Relaxed structures from a DFT study of anatase TiO2 with 4 Al for Ti and 4 Sb for Ti in 8 formula units; lowest arrangement found, stress-free

They can include metastable forms, forms that only their symmetry keeps from distorting, and reference structures, such as a clean host or a free molecule. Many lattices were held, and may come from another functional. Learned potentials proposed many of the starting structures, and made any amorphous part.

A crystal, started in the anatase structure (AlSbO4), loosely relaxed in PBEsol with the lattice free:
{"group": "P4_122", "cell": {"a": 5.393, "c": 9.518}, "sites": [["Al", "4a", 0, 0.2346, 0.5], ["O", "8d", 0.0029, 0.2439, 0.2995], ["O", "8d", 0.2459, 0.498, 0.5393], ["Sb", "4b", 0.2359, 0.5, 0.75]]}

A crystal, started in the anatase structure (AlSbO4), relaxed in PBEsol with the lattice free:
{"group": "P2/c", "cell": {"a": 5.391, "b": 5.394, "c": 5.456, "beta": 119.28}, "sites": [["Al", "2f", 0.5, 0.1108, 0.75], ["O", "4g", 0.2128, 0.3718, 0.6713], ["O", "4g", 0.3021, 0.118, 0.3488], ["Sb", "2e", 0, 0.3598, 0.25]]}

A crystal, started in the anatase structure (AlSbO4), relaxed in r2SCAN+rVV10 with the lattice free:
{"group": "P2/c", "cell": {"a": 5.364, "b": 5.368, "c": 5.408, "beta": 119.35}, "sites": [["Al", "2f", 0.5, 0.1109, 0.75], ["O", "4g", 0.2137, 0.3722, 0.6733], ["O", "4g", 0.3006, 0.118, 0.3457], ["Sb", "2e", 0, 0.3595, 0.25]]}

A crystal, started in the anatase structure (AlSbO4), relaxed in LDA with the lattice free:
{"group": "P2/c", "cell": {"a": 5.342, "b": 5.346, "c": 5.417, "beta": 119.18}, "sites": [["Al", "2f", 0.5, 0.1116, 0.75], ["O", "4g", 0.2132, 0.3717, 0.6716], ["O", "4g", 0.3022, 0.1177, 0.3484], ["Sb", "2e", 0, 0.3596, 0.25]]}
